Relaxed structures from a DFT study of Cu on Al's site paired with one Al vacancy in CuAl2 (I4/mcm)

They can include metastable forms and reference structures, such as a clean host or a free molecule. Learned potentials proposed many of the starting structures, and made any amorphous part.

A periodic cell (Al62Cu33), relaxed in r2SCAN:
95
Lattice="0 12.0034 0 -12.0034 0 0 -6.0017 6.0017 9.5986" pbc="T T T"
Cu -9.011 3.035 1.197
Cu -2.99 2.957 1.208
Cu -12.023 6 1.198
Cu -6.044 6.011 1.208
Cu -9.002 9.022 1.194
Cu -3.003 8.983 1.198
Cu -11.982 12.003 1.194
Cu -5.968 11.996 1.196
Al -7.987 13.019 2.321
Al -5.051 2.049 2.403
Al -11.045 2.059 2.404
Al -12.97 3.949 2.414
Al -6.953 3.951 2.403
Al -9.976 5.05 2.409
Al -3.984 5.017 2.41
Al -2.066 6.937 2.401
Al -8.055 6.963 2.397
Al -11.044 8.037 2.391
Al -5.053 8.036 2.414
Al -12.97 9.962 2.39
Al -6.943 9.961 2.403
Al -3.953 11.031 2.408
Al -9.935 11.07 2.398
Al -2.039 12.949 2.397
Cu -9.005 2.999 3.597
Cu -3.002 2.989 3.614
Cu -12.014 6 3.599
Cu -6.013 5.999 3.614
Cu -9.004 9.009 3.588
Cu -3.002 8.992 3.599
Cu -11.995 12 3.588
Cu -6.003 12.001 3.596
Al -5.053 3.948 4.803
Al -11.052 3.952 4.798
Al -14.055 5.048 4.803
Al -8.055 5.046 4.81
Al -9.958 6.949 4.784
Al -3.953 6.951 4.803
Al -12.97 8.036 4.785
Al -6.958 8.045 4.797
Al -11.055 9.949 4.791
Al -5.05 9.954 4.797
Al -14.057 11.048 4.784
Al -8.053 11.05 4.792
Al -9.955 12.951 4.792
Al -3.957 12.951 4.81
Al -12.959 14.047 4.797
Al -6.968 14.038 4.811
Cu -12.005 5.999 5.998
Cu -5.993 5.998 6.006
Cu -15.007 9.002 5.998
Cu -9.004 8.99 5.98
Cu -12.015 12 5.98
Cu -6.012 12.002 5.996
Cu -15.007 15.011 6.006
Cu -9.004 14.993 5.996
Al -9.954 5.029 7.186
Al -15.935 5.069 7.196
Al -8.04 6.947 7.196
Al -11.053 8.05 7.191
Al -5.043 8.06 7.19
Al -12.955 9.952 7.191
Al -6.968 9.951 7.181
Al -9.985 11.02 7.182
Al -15.977 11.052 7.186
Al -8.067 12.939 7.194
Al -14.057 12.964 7.196
Al -11.055 14.037 7.18
Al -5.042 14.038 7.204
Al -12.945 15.962 7.19
Al -6.968 15.963 7.204
Al -13.987 7.02 7.276
Cu -11.968 5.993 8.397
Cu -5.98 6.001 8.4
Cu -15.013 9.038 8.398
Cu -8.992 8.959 8.385
Cu -12.046 12.012 8.385
Cu -6.022 12.002 8.397
Cu -15.004 15.024 8.4
Cu -9.005 14.985 8.397
Al -15.939 7.001 9.596
Al -9.965 6.953 9.596
Al -6.949 8.033 9.596
Al -17.054 9.968 9.597
Cu -10.569 10.436 9.595
Al -14.053 11.04 9.597
Al -8.033 11.004 9.597
Al -15.966 12.964 9.597
Al -10.001 12.973 9.596
Al -6.966 14.04 9.597
Al -12.971 14.055 9.596
Al -17.053 15.955 9.596
Al -11.038 15.956 9.596
Al -8.041 17.043 9.597
Al -14.004 17.07 9.596

A periodic cell (Al62Cu33), relaxed in r2SCAN:
95
Lattice="0 12.0034 0 -12.0034 0 0 -6.0017 6.0017 9.5986" pbc="T T T"
Al -0.933 2.033 0.003
Al -6.888 2.114 0.035
Al -2.061 5.007 0
Al -3.994 6.941 0
Al -0.969 8.033 0.011
Al -6.968 8.068 0.003
Cu -9.002 3.016 1.198
Cu -2.989 2.958 1.197
Cu -12.025 5.992 1.2
Cu -6.043 6.012 1.197
Cu -9.013 9.016 1.197
Cu -3.01 8.98 1.2
Cu -11.988 11.991 1.197
Cu -5.986 12.003 1.198
Al -4.01 4.991 2.322
Al -5.05 2.021 2.386
Al -11.023 2.056 2.393
Al -12.966 3.938 2.406
Al -6.98 3.951 2.386
Al -9.971 5.059 2.398
Al -2.076 6.925 2.402
Al -8.054 6.976 2.403
Al -11.052 8.036 2.398
Al -5.063 8.039 2.406
Al -12.969 9.953 2.398
Al -6.945 9.982 2.393
Al -9.983 11.022 2.39
Al -3.942 11.034 2.398
Al -2.025 12.95 2.403
Cu -9.024 3.029 3.595
Cu -3.016 2.99 3.597
Cu -12.018 6.003 3.599
Cu -6.011 5.985 3.597
Cu -9.005 9.025 3.599
Cu -2.999 8.986 3.599
Cu -11.98 11.999 3.599
Cu -5.972 11.98 3.595
Al -7.002 14.003 4.724
Al -5.053 3.948 4.808
Al -11.054 3.965 4.81
Al -14.047 5.039 4.797
Al -8.064 5.055 4.814
Al -9.967 6.974 4.796
Al -3.962 6.958 4.797
Al -12.961 8.043 4.793
Al -6.96 8.043 4.796
Al -11.057 9.947 4.828
Al -5.037 9.95 4.81
Al -14.031 11.038 4.796
Al -8.039 11.063 4.8
Al -3.946 12.941 4.814
Al -9.941 12.965 4.8
Al -12.962 14.045 4.796
Cu -11.999 6.014 6.003
Cu -5.995 5.996 5.997
Cu -14.991 9.006 6.003
Cu -8.994 9.011 6
Cu -11.993 12.011 6
Cu -6.006 12.008 5.994
Cu -15.009 15.01 5.997
Cu -8.996 14.999 5.994
Al -9.961 5.04 7.199
Al -15.951 5.054 7.216
Al -8.043 6.945 7.194
Al -14.036 6.969 7.186
Al -5.032 8.049 7.196
Al -11.033 8.067 7.22
Al -6.947 9.95 7.195
Al -12.938 9.972 7.22
Al -15.965 11.044 7.199
Al -9.988 11.017 7.249
Al -8.061 12.944 7.212
Al -14.06 12.961 7.194
Al -5.053 14.048 7.192
Al -11.055 14.057 7.195
Al -12.955 15.972 7.195
Al -6.956 15.952 7.192
Cu -12.003 6.025 8.404
Cu -5.99 5.998 8.395
Cu -14.98 9.002 8.404
Cu -8.975 8.971 8.399
Cu -12.034 12.03 8.399
Cu -6.016 11.999 8.396
Cu -15.007 15.014 8.395
Cu -9.006 14.988 8.396
Al -9.94 6.939 9.588
Al -15.945 6.966 9.595
Al -17.036 9.967 9.588
Cu -10.986 10.019 9.573
Al -14.065 11.064 9.588
Al -15.987 12.974 9.594
Al -17.08 15.927 9.571
Al -11.037 15.972 9.588
Al -8.03 17.021 9.594
Al -14.038 17.063 9.595

A periodic cell (Al62Cu33), relaxed in r2SCAN:
95
Lattice="0 12.0034 0 -12.0034 0 0 -6.0017 6.0017 9.5986" pbc="T T T"
Al -9.965 0.965 0
Al -6.911 2.091 0.007
Al -8.036 11.039 0
Al -0.998 8.003 0.073
Cu -8.988 2.994 1.198
Cu -2.978 2.983 1.183
Cu -11.991 5.967 1.202
Cu -6.018 6.024 1.183
Cu -9.024 8.995 1.198
Cu -3.034 9.014 1.202
Cu -12.01 11.981 1.198
Cu -6.008 12.017 1.198
Al -4.081 4.92 2.278
Al -11.046 2.035 2.397
Al -5.033 2.044 2.379
Al -12.947 3.963 2.405
Al -6.957 3.968 2.379
Al -9.943 5.038 2.401
Al -8.037 6.964 2.4
Al -11.067 8.005 2.401
Al -5.039 8.058 2.405
Al -13 9.938 2.401
Al -6.966 9.959 2.397
Al -9.963 11.042 2.392
Al -3.963 11.062 2.401
Al -8.051 12.954 2.393
Al -2.037 12.968 2.401
Cu -8.993 2.996 3.595
Cu -3.003 3.028 3.592
Cu -11.981 5.973 3.603
Cu -5.973 5.999 3.592
Cu -9.02 8.998 3.596
Cu -3.028 9.025 3.603
Cu -12.007 11.985 3.596
Cu -6.005 12.012 3.596
Al -13.003 8.002 4.736
Al -11.037 3.95 4.813
Al -5.054 3.948 4.815
Al -8.025 5.037 4.805
Al -14.039 5.067 4.802
Al -9.943 6.939 4.806
Al -3.934 6.966 4.803
Al -6.955 8.042 4.791
Al -11.054 9.951 4.816
Al -5.052 9.968 4.812
Al -8.041 11.041 4.799
Al -14.065 11.062 4.807
Al -9.964 12.964 4.798
Al -3.964 12.98 4.806
Al -6.959 14.046 4.783
Al -12.963 14.05 4.791
Cu -11.993 6.019 6.002
Cu -5.985 6.007 5.997
Cu -14.986 9.013 6.002
Cu -9.002 9.004 5.995
Cu -12.001 12.004 5.995
Cu -6.007 12.011 6
Cu -14.998 15.02 5.997
Cu -8.994 14.999 5.999
Al -9.954 5.041 7.198
Al -15.95 5.055 7.188
Al -8.04 6.948 7.189
Al -14.034 6.971 7.224
Al -11.033 8.069 7.218
Al -5.033 8.053 7.201
Al -12.936 9.972 7.219
Al -6.947 9.952 7.188
Al -15.964 11.051 7.198
Al -8.058 12.947 7.178
Al -14.057 12.964 7.189
Al -11.053 14.058 7.188
Al -5.05 14.053 7.199
Al -12.953 15.972 7.201
Al -6.952 15.955 7.199
Al -9.99 11.015 7.274
Cu -11.999 6.019 8.399
Cu -5.996 5.993 8.396
Cu -14.986 9.006 8.399
Cu -8.964 8.982 8.391
Cu -12.023 12.041 8.391
Cu -6.012 12.006 8.402
Cu -15.012 15.01 8.396
Cu -8.999 14.994 8.402
Cu -11.078 9.929 9.518
Al -9.956 6.972 9.592
Al -6.937 8.037 9.597
Al -17.027 9.957 9.588
Al -14.034 11.049 9.593
Al -8.057 11.037 9.594
Al -15.966 12.947 9.586
Al -9.966 12.948 9.594
Al -12.968 14.069 9.597
Al -17.068 15.94 9.584
Al -11.048 15.981 9.588
Al -8.059 17.044 9.586

A periodic cell (Al62Cu33), relaxed in r2SCAN:
95
Lattice="0 12.0034 0 -12.0034 0 0 -6.0017 6.0017 9.5986" pbc="T T T"
Cu -5 3.93 -0.001
Cu -8.966 2.994 1.194
Cu -2.938 2.987 1.186
Cu -12.012 5.996 1.199
Cu -6.026 6.01 1.191
Cu -9.009 8.997 1.198
Cu -3.003 9.006 1.2
Cu -12.013 11.992 1.2
Cu -6.023 11.991 1.192
Al -4.983 2.022 2.281
Al -3.993 4.996 2.318
Al -11.031 2.041 2.392
Al -12.949 3.96 2.417
Al -6.928 3.958 2.393
Al -9.97 5.039 2.398
Al -2.07 6.939 2.403
Al -8.049 6.966 2.403
Al -11.045 8.04 2.389
Al -5.053 8.047 2.398
Al -12.939 9.934 2.427
Al -6.97 9.967 2.406
Al -9.97 11.041 2.396
Al -3.964 11.057 2.396
Al -8.053 12.946 2.4
Al -2.05 12.957 2.403
Cu -8.991 3.009 3.594
Cu -3.004 3.002 3.588
Cu -12.009 6.012 3.605
Cu -6.001 6.002 3.594
Cu -9.008 9.009 3.602
Cu -3.005 9.006 3.601
Cu -12.006 12.009 3.601
Cu -5.996 12.023 3.586
Al -11.054 3.96 4.794
Al -5.039 3.966 4.783
Al -14.051 5.051 4.795
Al -8.056 5.06 4.812
Al -9.967 6.972 4.782
Al -3.952 6.954 4.796
Al -12.954 8.057 4.807
Al -6.96 8.052 4.793
Al -11.041 9.967 4.811
Al -5.053 9.961 4.8
Al -14.058 11.062 4.781
Al -8.049 11.053 4.798
Al -9.954 12.956 4.798
Al -3.966 12.975 4.813
Al -12.961 14.054 4.801
Al -6.953 14.059 4.788
Cu -11.998 6.021 6.008
Cu -6.005 6.007 5.992
Cu -14.993 9.01 6
Cu -9.006 9.004 6.006
Cu -12.003 12.003 6
Cu -6.008 12.014 5.989
Cu -15.009 15.011 5.992
Cu -9.007 15.008 5.993
Al -15.973 5.038 7.198
Al -9.966 5.055 7.198
Al -14.056 6.944 7.194
Al -8.052 6.955 7.192
Al -5.03 8.043 7.202
Al -12.929 9.959 7.2
Al -6.948 9.962 7.176
Al -15.972 11.041 7.196
Al -8.071 12.941 7.191
Al -14.051 12.968 7.191
Al -11.054 14.048 7.195
Al -5.043 14.042 7.206
Al -6.937 15.936 7.167
Al -12.972 15.967 7.188
Al -10.981 8.021 7.316
Al -9.993 11 7.274
Cu -12.027 5.987 8.402
Cu -6.013 5.991 8.393
Cu -14.968 8.996 8.4
Cu -8.939 8.991 8.406
Cu -12.027 12.01 8.402
Cu -6.011 11.998 8.396
Cu -15.011 14.999 8.397
Cu -9.005 15.008 8.395
Al -15.973 6.964 9.596
Al -6.932 8.05 9.596
Al -12.858 8.079 9.596
Al -17.022 9.956 9.597
Al -8.064 11.041 9.596
Al -14.05 11.056 9.596
Al -15.98 12.964 9.596
Al -9.991 12.957 9.596
Al -6.96 14.039 9.597
Al -12.962 14.06 9.596
Al -17.046 15.952 9.596
Al -11.063 15.979 9.597
Al -14.066 17.045 9.597
Al -8.009 17.003 9.597

A periodic cell (Al62Cu33), relaxed in r2SCAN:
95
Lattice="0 12.0034 0 -12.0034 0 0 -6.0017 6.0017 9.5986" pbc="T T T"
Al -9.952 0.958 0.002
Al -3.944 0.96 0.001
Cu -5.017 3.985 0.038
Al -8.041 5.057 0.001
Al -0.946 8.055 0.01
Al -8.044 11.053 0.002
Cu -8.985 3 1.196
Cu -2.975 2.977 1.192
Cu -12.01 6.006 1.192
Cu -6.025 6.027 1.191
Cu -9.005 9.01 1.201
Cu -2.996 8.995 1.192
Cu -11.995 12 1.201
Cu -6.002 12.02 1.196
Al -4.003 4.999 2.332
Al -11.052 2.054 2.386
Al -5.027 2.053 2.377
Al -12.965 3.964 2.397
Al -6.949 3.974 2.377
Al -9.967 5.041 2.399
Al -2.092 6.909 2.369
Al -8.045 6.955 2.39
Al -5.037 8.04 2.397
Al -11.042 8.058 2.395
Al -12.947 9.963 2.395
Al -6.948 9.953 2.386
Al -3.96 11.038 2.399
Al -8.056 12.948 2.375
Al -2.047 12.959 2.39
Al -10 11.005 2.466
Cu -9.002 2.987 3.596
Cu -3.006 3.002 3.595
Cu -12.01 6.018 3.594
Cu -5.999 5.995 3.595
Cu -8.981 8.98 3.599
Cu -2.983 8.995 3.594
Cu -12.025 12.024 3.599
Cu -6.014 12.003 3.596
Al -11.044 3.971 4.797
Al -5.037 3.965 4.795
Al -14.048 5.043 4.794
Al -8.051 5.038 4.799
Al -9.942 6.97 4.792
Al -3.958 6.957 4.794
Al -12.991 8.014 4.794
Al -6.941 8.04 4.798
Al -5.031 9.96 4.797
Al -8.067 11.011 4.8
Al -14.035 11.063 4.791
Al -9.994 12.938 4.8
Al -3.963 12.954 4.799
Al -6.957 14.048 4.79
Al -12.965 14.064 4.798
Cu -12 6.028 6.001
Cu -5.994 5.996 5.994
Cu -14.977 9.005 6.001
Cu -8.982 8.977 5.996
Cu -12.028 12.022 5.997
Cu -6.021 11.998 5.995
Cu -15.009 15.011 5.994
Cu -9.007 14.984 5.995
Al -15.968 5.037 7.191
Al -9.96 5.039 7.193
Al -14.067 6.938 7.233
Al -8.034 6.948 7.203
Al -5.017 8.038 7.202
Al -11.03 8.08 7.217
Al -6.946 9.934 7.2
Al -12.925 9.975 7.217
Al -15.966 11.045 7.193
Al -10.037 10.968 7.205
Al -8.083 12.922 7.204
Al -14.057 12.971 7.203
Al -5.039 14.042 7.194
Al -11.071 14.059 7.2
Al -12.967 15.988 7.202
Al -6.963 15.966 7.194
Cu -11.996 6.026 8.401
Cu -5.995 6 8.397
Cu -14.979 9.008 8.401
Cu -8.979 8.983 8.396
Cu -12.022 12.026 8.396
Cu -6.015 12.002 8.394
Cu -15.005 15.01 8.397
Cu -9.003 14.99 8.394
Al -6.937 8.041 9.595
Al -12.871 8.134 9.588
Al -17.036 9.958 9.595
Al -8.069 11.024 9.59
Al -9.981 12.936 9.59
Al -15.964 12.962 9.592
Al -12.964 14.068 9.595
Al -17.036 15.972 9.577
Al -11.047 15.972 9.595
Al -8.043 17.044 9.592

A periodic cell (Al62Cu33), relaxed in r2SCAN:
95
Lattice="0 12.0034 0 -12.0034 0 0 -6.0017 6.0017 9.5986" pbc="T T T"
Al -9.956 0.96 0
Al -9.979 6.962 0.009
Al -0.966 8.036 0.001
Al -11.045 9.96 0.002
Al -4.01 1.021 0.087
Cu -8.957 3.002 1.193
Cu -2.963 3.002 1.203
Cu -12.016 5.999 1.2
Cu -6.027 5.999 1.188
Cu -9.014 8.999 1.2
Cu -3.013 9.009 1.197
Cu -12.017 12.008 1.198
Cu -6.033 11.992 1.2
Al -3.987 4.988 2.322
Al -11.013 2.04 2.394
Al -6.896 3.942 2.365
Al -12.937 3.953 2.405
Al -9.966 5.041 2.396
Al -2.078 6.942 2.402
Al -8.05 6.959 2.399
Al -11.053 8.045 2.396
Al -5.046 8.026 2.4
Al -6.966 9.941 2.396
Al -12.965 9.963 2.397
Al -9.97 11.05 2.393
Al -3.999 11.059 2.4
Al -8.034 12.942 2.391
Al -2.06 12.991 2.406
Cu -8.963 3.007 3.59
Cu -2.973 3.031 3.598
Cu -12.007 6.011 3.6
Cu -6.002 5.981 3.595
Cu -9.012 9.002 3.598
Cu -3.007 9.014 3.597
Cu -12.015 12.015 3.595
Cu -6.031 11.973 3.598
Al -4.001 13.003 4.729
Al -5.03 3.942 4.793
Al -11.025 3.964 4.8
Al -14.038 5.054 4.809
Al -8.056 5.06 4.815
Al -9.96 6.96 4.784
Al -3.956 6.956 4.793
Al -12.961 8.049 4.803
Al -6.968 8.025 4.803
Al -5.063 9.942 4.811
Al -11.035 9.977 4.802
Al -8.056 11.035 4.814
Al -14.061 11.065 4.807
Al -9.955 12.962 4.795
Al -6.936 14.036 4.801
Al -12.946 14.069 4.811
Cu -11.991 6.011 6.004
Cu -5.988 5.988 5.997
Cu -14.993 9.007 6
Cu -9.003 8.995 6.003
Cu -12.002 12.005 5.995
Cu -6.001 11.997 5.995
Cu -15.003 15.002 5.994
Cu -8.986 14.993 5.994
Al -15.951 5.045 7.206
Al -9.953 5.042 7.199
Al -8.044 6.946 7.199
Al -14.041 6.954 7.2
Al -5.036 8.046 7.198
Al -11.031 8.06 7.206
Al -6.958 9.946 7.195
Al -12.936 9.967 7.22
Al -15.962 11.046 7.191
Al -8.07 12.927 7.197
Al -14.058 12.957 7.185
Al -5.036 14.029 7.213
Al -11.053 14.053 7.184
Al -6.946 15.943 7.181
Al -12.958 15.969 7.197
Al -9.994 11.007 7.263
Cu -11.996 6.012 8.404
Cu -6.003 5.991 8.396
Cu -14.979 8.996 8.396
Cu -8.982 8.97 8.408
Cu -12.027 12.024 8.392
Cu -6.011 11.995 8.396
Cu -15.009 15 8.395
Cu -9.004 14.995 8.395
Al -12.863 8.11 9.589
Al -6.931 8.056 9.588
Al -17.019 9.965 9.594
Cu -11.03 9.953 9.592
Al -8.058 11.024 9.586
Al -14.061 11.07 9.574
Al -9.988 12.944 9.594
Al -12.975 14.048 9.594
Al -11.063 15.961 9.587
Al -14.051 17.038 9.588
Al -8.065 17.058 9.582

A periodic cell (Al62Cu33), relaxed in r2SCAN:
95
Lattice="0 12.0034 0 -12.0034 0 0 -6.0017 6.0017 9.5986" pbc="T T T"
Al -9.969 0.961 0
Al -11.04 3.957 -0.001
Al -11.041 9.963 0.01
Al -5.043 9.964 -0.001
Al -8.04 11.035 0
Cu -8.983 3.002 1.196
Cu -2.978 2.982 1.198
Cu -12.024 6 1.194
Cu -6.019 6.022 1.198
Cu -9.004 9.001 1.2
Cu -3 8.98 1.194
Cu -12.003 12 1.2
Cu -5.998 12.021 1.196
Al -11.035 2.052 2.396
Al -5.002 2.078 2.38
Al -12.972 3.938 2.398
Al -6.922 3.999 2.38
Al -9.976 5.038 2.396
Al -8.063 6.959 2.401
Al -2.022 6.979 2.398
Al -11.042 8.045 2.396
Al -5.062 8.031 2.398
Al -12.959 9.962 2.396
Al -6.948 9.969 2.396
Al -9.959 11.045 2.385
Al -3.962 11.028 2.396
Al -2.041 12.941 2.401
Al -8.044 12.959 2.391
Cu -8.975 3.011 3.592
Cu -2.969 2.971 3.598
Cu -12.023 6.003 3.6
Cu -6.029 6.031 3.598
Cu -9.005 9.014 3.598
Cu -2.997 8.981 3.6
Cu -11.99 11.999 3.598
Cu -5.989 12.029 3.592
Al -4.984 4.016 4.711
Al -11.045 3.955 4.794
Al -14.062 5.037 4.801
Al -8.055 5.062 4.812
Al -3.964 6.942 4.801
Al -9.973 6.966 4.799
Al -12.935 8.069 4.833
Al -6.968 8.051 4.81
Al -11.035 9.969 4.799
Al -5.045 9.959 4.794
Al -14.038 11.031 4.799
Al -8.04 11.045 4.797
Al -3.939 12.948 4.812
Al -9.959 12.964 4.797
Al -12.953 14.036 4.81
Al -6.935 14.069 4.808
Cu -12.011 6 6.002
Cu -6.002 5.995 5.994
Cu -15.004 8.993 6.002
Cu -9.006 9.003 6.001
Cu -12.001 11.998 6.001
Cu -6.008 12.008 5.993
Cu -15.009 15.002 5.994
Cu -8.996 14.996 5.993
Al -15.976 5.028 7.214
Al -9.959 5.039 7.194
Al -14.062 6.942 7.187
Al -8.049 6.95 7.193
Al -5.046 8.044 7.201
Al -11.041 8.057 7.211
Al -6.958 9.948 7.184
Al -12.947 9.963 7.211
Al -15.965 11.045 7.194
Al -8.083 12.921 7.197
Al -14.054 12.955 7.193
Al -11.055 14.045 7.184
Al -5.049 14.046 7.19
Al -12.96 15.958 7.201
Al -6.958 15.955 7.19
Al -10.011 10.993 7.263
Cu -12.008 6.014 8.399
Cu -6.004 5.992 8.394
Cu -14.99 8.996 8.399
Cu -8.984 8.976 8.403
Cu -12.028 12.02 8.403
Cu -6.021 11.994 8.393
Cu -15.012 15 8.394
Cu -9.01 14.983 8.393
Al -9.948 6.964 9.591
Al -6.946 8.034 9.589
Al -12.891 8.112 9.594
Cu -11.058 9.946 9.566
Al -8.078 11.02 9.59
Al -14.04 11.056 9.591
Al -9.984 12.926 9.59
Al -15.976 12.96 9.594
Al -12.97 14.058 9.589
Al -6.934 14.069 9.568
Al -8.044 17.031 9.594

A periodic cell (Al62Cu33), relaxed in r2SCAN:
95
Lattice="0 12.0034 0 -12.0034 0 0 -6.0017 6.0017 9.5986" pbc="T T T"
Al -9.974 0.961 0.001
Al -6.878 2.091 0.027
Al -0.985 2.053 0.009
Cu -5.013 3.866 0.026
Al -2.054 4.973 -0.001
Al -8.052 5.053 0.004
Al -9.976 6.96 0.005
Al -6.959 8.048 0.003
Al -0.967 8.038 0.002
Al -5.049 9.977 -0.001
Al -3.998 1.161 0.159
Cu -8.984 3 1.198
Cu -12.029 5.993 1.199
Cu -6.009 5.985 1.189
Cu -9.008 9.002 1.198
Cu -3.01 9.002 1.198
Cu -12.029 12.01 1.197
Cu -6.009 12.018 1.208
Al -3.998 4.841 2.239
Al -11.036 2.04 2.402
Cu -5.015 2.135 2.371
Al -12.988 3.946 2.387
Al -6.879 3.909 2.369
Al -9.974 5.039 2.395
Al -2.096 6.91 2.406
Al -8.041 6.951 2.398
Al -11.054 8.048 2.398
Al -5.049 8.026 2.397
Al -12.97 9.965 2.394
Al -6.959 9.956 2.393
Al -9.976 11.044 2.39
Al -3.978 11.072 2.402
Al -8.052 12.95 2.392
Al -2.054 13.03 2.397
Cu -2.959 3.021 3.544
Cu -8.98 3.004 3.594
Cu -12.006 6.01 3.605
Cu -5.983 5.986 3.587
Cu -9.002 9.003 3.596
Cu -3.005 9.004 3.598
Cu -12.011 11.998 3.603
Cu -6.027 11.999 3.591
Al -5.002 3.936 4.74
Al -3.995 13.029 4.697
Al -11.045 3.954 4.799
Al -14.044 5.041 4.79
Al -8.034 5.043 4.795
Al -9.951 6.958 4.794
Al -3.945 6.951 4.798
Al -6.954 8.029 4.797
Al -12.954 8.057 4.805
Al -11.029 9.973 4.815
Al -5.053 9.96 4.804
Al -8.051 11.043 4.809
Al -14.085 11.088 4.795
Al -9.96 12.954 4.804
Al -6.942 14.045 4.787
Al -12.963 14.055 4.798
Cu -11.989 6.02 6.009
Cu -5.987 5.981 5.986
Cu -14.995 9.012 5.999
Cu -8.996 8.994 6.002
Cu -12.003 11.999 6.005
Cu -6.001 12.006 5.989
Cu -14.997 15.011 5.992
Cu -8.994 14.992 5.996
Al -15.953 5.044 7.2
Al -9.947 5.05 7.196
Al -14.036 6.959 7.2
Al -8.042 6.96 7.205
Al -5.044 8.048 7.195
Al -12.944 9.96 7.207
Al -6.961 9.95 7.197
Al -15.962 11.051 7.191
Al -8.084 12.916 7.2
Al -14.053 12.962 7.186
Al -11.055 14.044 7.191
Al -5.027 14.032 7.18
Al -6.952 15.948 7.19
Al -12.956 15.976 7.198
Al -11.004 8.066 7.255
Al -9.997 10.976 7.297
Cu -11.984 6.016 8.408
Cu -6.005 5.991 8.39
Cu -14.982 8.997 8.401
Cu -12.029 12.006 8.404
Cu -6.009 12.007 8.391
Cu -15.004 15.002 8.398
Cu -9.006 15.001 8.397
Cu -8.961 8.98 8.451
Al -17.037 9.962 9.592
Al -9.98 12.933 9.592
Al -17.056 15.957 9.596
Al -14.043 17.054 9.597
Al -8.098 17.095 9.589

A periodic cell (Al62Cu33), relaxed in r2SCAN:
95
Lattice="0 12.0034 0 -12.0034 0 0 -6.0017 6.0017 9.5986" pbc="T T T"
Al -0.94 2.028 0.009
Al -6.881 2.123 0.003
Al -8.04 5.068 -0.001
Al -0.958 8.043 0.002
Al -2.034 11.025 0
Al -7.003 8.027 0.066
Cu -8.99 3.016 1.194
Cu -2.977 2.967 1.192
Cu -12 5.994 1.196
Cu -6.011 5.994 1.196
Cu -9.033 9.025 1.199
Cu -3.02 8.98 1.2
Cu -12.006 11.997 1.2
Cu -6.008 12.003 1.195
Al -3.981 4.994 2.322
Al -11.037 2.038 2.395
Al -5.037 2.049 2.377
Al -12.961 3.948 2.401
Al -6.929 3.979 2.376
Al -9.993 5.013 2.398
Al -2.053 6.935 2.403
Al -5.069 8.007 2.404
Al -11.039 8.06 2.4
Al -12.969 9.948 2.4
Al -6.996 9.949 2.393
Al -3.959 11.037 2.399
Al -9.962 11.066 2.39
Al -2.042 12.948 2.4
Al -8.038 12.978 2.387
Cu -8.995 3.021 3.596
Cu -2.997 2.993 3.593
Cu -11.991 6.001 3.601
Cu -5.968 5.968 3.593
Cu -9.032 9.03 3.594
Cu -3.013 8.988 3.601
Cu -12.003 12.002 3.598
Cu -6.006 11.993 3.592
Al -7.003 7.996 4.712
Al -11.069 3.935 4.825
Al -5.024 3.958 4.802
Al -14.031 5.037 4.8
Al -8.036 5.065 4.798
Al -3.939 6.938 4.808
Al -9.943 6.967 4.797
Al -12.953 8.049 4.803
Al -5.062 9.94 4.81
Al -11.039 9.978 4.817
Al -14.041 11.043 4.796
Al -8.063 11.058 4.808
Al -9.963 12.973 4.802
Al -3.963 12.964 4.8
Al -12.965 14.04 4.786
Al -6.955 14.048 4.789
Cu -11.988 6.016 6.004
Cu -5.992 6.007 5.991
Cu -14.995 9.009 6.003
Cu -8.99 9.005 5.992
Cu -12 12.009 6.002
Cu -6.005 12.002 5.995
Cu -14.999 15.009 5.997
Cu -8.993 15.009 5.997
Al -15.956 5.045 7.2
Al -9.947 5.053 7.183
Al -14.045 6.959 7.207
Al -8.025 6.961 7.206
Al -5.034 8.049 7.195
Al -11.028 8.068 7.218
Al -6.949 9.949 7.184
Al -12.933 9.973 7.218
Al -15.957 11.057 7.209
Al -8.075 12.931 7.192
Al -14.044 12.973 7.174
Al -11.054 14.055 7.196
Al -5.047 14.053 7.188
Al -12.954 15.969 7.203
Al -6.949 15.958 7.197
Al -9.999 11.005 7.271
Cu -11.999 6.017 8.4
Cu -5.996 5.998 8.393
Cu -14.982 9.014 8.398
Cu -8.966 8.971 8.393
Cu -12.032 12.037 8.405
Cu -6.006 12.004 8.394
Cu -15.003 15.006 8.399
Cu -9.008 14.995 8.396
Al -15.967 6.975 9.595
Al -9.953 6.963 9.597
Al -17.059 9.938 9.571
Cu -11.006 9.972 9.564
Al -8.052 11.011 9.592
Al -9.977 12.924 9.586
Al -15.962 12.97 9.595
Al -17.057 15.964 9.585
Al -11.054 15.962 9.585
Al -14.061 17.06 9.586
